Relaxed structures: In0.5Ga0.5Sb/In0.375Al0.625Sb on In0.375Al0.625Sb(001)

Each layer is strained to the substrate's lattice, and an alloy is one quasirandom cell.

Bulk In0.5Ga0.5Sb, strained in its (001) plane (In0.5Ga0.5Sb), relaxed in r2SCAN+rVV10:
{"group": "C2", "cell": {"a": 12.6, "b": 12.6, "c": 12.668, "beta": 90.0}, "sites": [["Ga", "4c", 0.1207, 0.625, 0.8706], ["Ga", "4c", 0.1216, 0.625, 0.3792], ["Ga", "4c", 0.125, 0.3789, 0.6202], ["Ga", "4c", 0.125, 0.8711, 0.6215], ["In", "4c", 0.1251, 0.8709, 0.1291], ["In", "4c", 0.1251, 0.3791, 0.1287], ["In", "4c", 0.1288, 0.125, 0.3786], ["In", "4c", 0.1295, 0.125, 0.8712], ["Sb", "2a", 0, 0.2497, 0], ["Sb", "2a", 0, 0.7383, 0], ["Sb", "2b", 0, 0.2612, 0.5], ["Sb", "2b", 0, 0.7498, 0.5], ["Sb", "4c", 0.0054, 0.5057, 0.7415], ["Sb", "4c", 0.006, 0.9942, 0.7417], ["Sb", "4c", 0.2385, 0.7503, 0.7502], ["Sb", "4c", 0.244, 0.5058, 0.9908], ["Sb", "4c", 0.2446, 0.4943, 0.492], ["Sb", "4c", 0.2499, 0.2502, 0.733]]}

A superlattice of the two layers (15 Al, 12 Ga, 21 In and 48 Sb atoms), relaxed in r2SCAN:
96
Lattice="8.9095 0 0 0 8.9095 0 0 0 37.8782" pbc="T T T"
Ga 4.472 4.505 0.735
Ga 8.887 4.51 0.701
Ga 4.477 8.855 0.724
In 8.889 8.852 0.755
Sb 2.219 4.483 2.162
Sb 6.684 4.554 2.241
Sb 2.34 8.89 2.276
Sb 6.57 8.806 2.354
In 2.27 2.271 3.887
In 6.645 2.263 3.891
In 2.263 6.645 3.93
Ga 6.642 6.641 3.887
Sb 8.795 6.681 5.424
Sb 0.003 2.223 5.524
Sb 4.566 6.576 5.542
Sb 4.457 2.334 5.642
Ga 4.495 4.49 7.177
In 8.871 4.488 7.162
In 4.493 8.876 7.168
In 8.865 8.87 7.166
Sb 2.326 4.559 8.699
Sb 6.584 4.456 8.812
Sb 2.223 8.804 8.805
Sb 6.679 0.004 8.918
In 2.259 2.26 10.329
Ga 6.646 2.262 10.347
Ga 2.261 6.647 10.332
Ga 6.652 6.652 10.341
Sb 0.001 6.581 11.773
Sb 8.809 2.333 11.866
Sb 4.458 6.684 11.874
Sb 4.553 2.222 11.968
Ga 4.485 4.482 13.394
Ga 8.871 4.487 13.402
Ga 4.493 8.879 13.421
In 8.876 8.883 13.395
Sb 2.234 4.448 14.821
Sb 2.317 0.013 14.925
Sb 6.666 4.551 14.94
Sb 6.598 8.814 15.042
In 2.258 6.651 16.543
In 2.265 2.266 16.585
In 6.648 2.259 16.588
Ga 6.647 6.65 16.57
Sb 8.823 6.605 18.09
Sb 0.002 2.307 18.239
Sb 4.537 6.664 18.191
Sb 4.456 2.237 18.343
Al 8.893 4.507 19.732
Al 4.472 8.857 19.744
Al 4.47 4.502 19.769
In 8.897 8.859 19.772
Sb 2.22 4.569 21.231
Sb 6.689 4.549 21.267
Sb 2.331 8.802 21.332
Sb 6.58 8.818 21.367
In 2.26 2.261 22.859
In 6.651 2.259 22.897
Al 2.256 6.652 22.908
Al 6.654 6.651 22.916
Sb 0.002 6.679 24.37
Sb 0.011 2.224 24.507
Sb 4.453 6.581 24.469
Sb 4.445 2.32 24.606
In 0.003 4.488 26.134
Al 4.452 4.483 26.134
In 0.004 8.87 26.131
In 4.452 8.872 26.127
Sb 2.322 4.466 27.739
Sb 6.588 4.465 27.736
Sb 2.228 8.903 27.834
Sb 6.682 8.904 27.83
Al 2.255 2.256 29.279
Al 6.655 2.256 29.279
Al 2.255 6.658 29.273
Al 6.654 6.658 29.273
Sb 0.001 2.325 30.749
Sb 0.002 6.583 30.711
Sb 4.454 2.223 30.844
Sb 4.453 6.687 30.807
Al 0.003 4.478 32.337
Al 4.452 4.476 32.321
In 0.003 8.889 32.323
Al 4.451 8.887 32.348
Sb 2.242 4.529 33.835
Sb 6.669 4.538 33.818
Sb 2.308 8.836 33.936
Sb 6.602 8.828 33.92
In 2.262 2.26 35.507
In 6.651 2.26 35.465
Al 2.256 6.649 35.468
Al 6.655 6.649 35.46
Sb 8.907 6.601 36.928
Sb 4.459 6.665 37.025
Sb 8.89 2.309 37.122
Sb 4.48 2.235 37.219
